Relaxed structures: Ru(0001) on HfGeO4(001) (scheelite structure)

The metal film is strained to fit the substrate, and the learned potential PET-MAD placed it. DFT then relaxed the substrate's upper half and the film's two nearest planes, with the rest of the film rigid.

The substrate's slab alone (16 Ge, 16 Hf and 64 O atoms), relaxed in r2SCAN+rVV10:
96
Lattice="4.8457 0 0 0 19.3826 0 0 0 29.0039" pbc="T T F"
O 1.046 1.183 5.5
O 3.799 3.662 5.5
O 1.046 6.029 5.5
O 3.799 8.507 5.5
O 1.046 10.874 5.5
O 3.799 13.353 5.5
O 1.046 15.72 5.5
O 3.799 18.198 5.5
Ge 0 2.422 6.219
Ge 0 7.268 6.219
Ge 0 12.114 6.219
Ge 0 16.959 6.219
Hf 2.423 0 6.467
Hf 2.423 4.845 6.467
Hf 2.423 9.691 6.467
Hf 2.423 14.537 6.467
O 3.605 1.541 7.173
O 1.24 3.304 7.172
O 3.605 6.387 7.173
O 1.24 8.149 7.172
O 3.605 11.232 7.173
O 1.24 12.995 7.172
O 3.605 16.078 7.173
O 1.24 17.841 7.172
O 1.325 0.839 8.188
O 3.52 4.006 8.188
O 1.325 5.685 8.188
O 3.52 8.852 8.188
O 1.325 10.53 8.188
O 3.52 13.697 8.188
O 1.325 15.376 8.188
O 3.52 18.543 8.188
Ge 0 0 9.004
Hf 2.423 2.423 9.004
Ge 0 4.846 9.004
Hf 2.423 7.268 9.004
Ge 0 9.691 9.004
Hf 2.423 12.114 9.004
Ge 0 14.537 9.004
Hf 2.423 16.96 9.004
O 4.01 1.3 9.865
O 0.836 3.546 9.866
O 4.01 6.145 9.865
O 0.836 8.392 9.866
O 4.01 10.991 9.865
O 0.836 13.237 9.866
O 4.01 15.837 9.865
O 0.836 18.083 9.866
O 1.587 1.314 10.798
O 3.259 3.531 10.798
O 1.587 6.16 10.798
O 3.259 8.377 10.798
O 1.587 11.005 10.798
O 3.259 13.223 10.798
O 1.587 15.851 10.798
O 3.259 18.068 10.798
Ge 2.422 -0.001 11.643
Hf 0 2.422 11.646
Ge 2.422 4.845 11.643
Hf 0 7.268 11.646
Ge 2.422 9.691 11.643
Hf 0 12.114 11.646
Ge 2.422 14.536 11.643
Hf 0 16.959 11.646
O 3.75 0.838 12.457
O 1.095 4.007 12.457
O 3.75 5.683 12.457
O 1.095 8.852 12.457
O 3.75 10.529 12.457
O 1.095 13.698 12.457
O 3.75 15.375 12.457
O 1.095 18.544 12.457
O 1.182 1.541 13.481
O 3.663 3.304 13.481
O 1.182 6.387 13.481
O 3.663 8.149 13.481
O 1.182 11.232 13.481
O 3.663 12.995 13.481
O 1.182 16.078 13.481
O 3.663 17.841 13.481
Hf 4.845 -0.001 14.184
Hf 4.845 4.845 14.184
Hf 4.845 9.691 14.184
Hf 4.845 14.536 14.184
Ge 2.422 2.422 14.433
Ge 2.422 7.268 14.433
Ge 2.422 12.114 14.432
Ge 2.422 16.959 14.433
O 3.468 1.182 15.15
O 1.376 3.663 15.15
O 3.468 6.027 15.15
O 1.376 8.508 15.15
O 3.468 10.873 15.15
O 1.376 13.354 15.15
O 3.468 15.719 15.15
O 1.376 18.2 15.15

The strained film alone (56 Ru atoms), relaxed in r2SCAN+rVV10:
56
Lattice="4.8457 0 0 0 19.3826 0 0 0 29.0039" pbc="T T F"
Ru 2.332 0.053 17.384
Ru 4.755 1.438 17.384
Ru 2.332 2.822 17.384
Ru 4.755 4.207 17.384
Ru 2.332 5.591 17.384
Ru 4.755 6.975 17.384
Ru 2.332 8.36 17.384
Ru 4.755 9.744 17.384
Ru 2.332 11.129 17.384
Ru 4.755 12.513 17.384
Ru 2.332 13.898 17.384
Ru 4.755 15.282 17.384
Ru 2.332 16.667 17.384
Ru 4.755 18.051 17.384
Ru 0.723 0.053 19.389
Ru 3.146 1.437 19.389
Ru 0.723 2.822 19.389
Ru 3.146 4.206 19.389
Ru 0.723 5.591 19.389
Ru 3.146 6.975 19.389
Ru 0.723 8.36 19.389
Ru 3.146 9.744 19.389
Ru 0.723 11.129 19.389
Ru 3.146 12.513 19.389
Ru 0.723 13.898 19.389
Ru 3.146 15.282 19.389
Ru 0.723 16.666 19.389
Ru 3.146 18.051 19.389
Ru 2.338 0.053 21.469
Ru 4.761 1.438 21.469
Ru 2.338 2.822 21.469
Ru 4.761 4.207 21.469
Ru 2.338 5.591 21.469
Ru 4.761 6.976 21.469
Ru 2.338 8.36 21.469
Ru 4.761 9.744 21.469
Ru 2.338 11.129 21.469
Ru 4.761 12.513 21.469
Ru 2.338 13.898 21.469
Ru 4.761 15.282 21.469
Ru 2.338 16.667 21.469
Ru 4.761 18.051 21.469
Ru 0.723 0.053 23.597
Ru 3.146 1.438 23.597
Ru 0.723 2.822 23.597
Ru 3.146 4.207 23.597
Ru 0.723 5.591 23.597
Ru 3.146 6.975 23.597
Ru 0.723 8.36 23.597
Ru 3.146 9.744 23.597
Ru 0.723 11.129 23.597
Ru 3.146 12.513 23.597
Ru 0.723 13.898 23.597
Ru 3.146 15.282 23.597
Ru 0.723 16.667 23.597
Ru 3.146 18.051 23.597
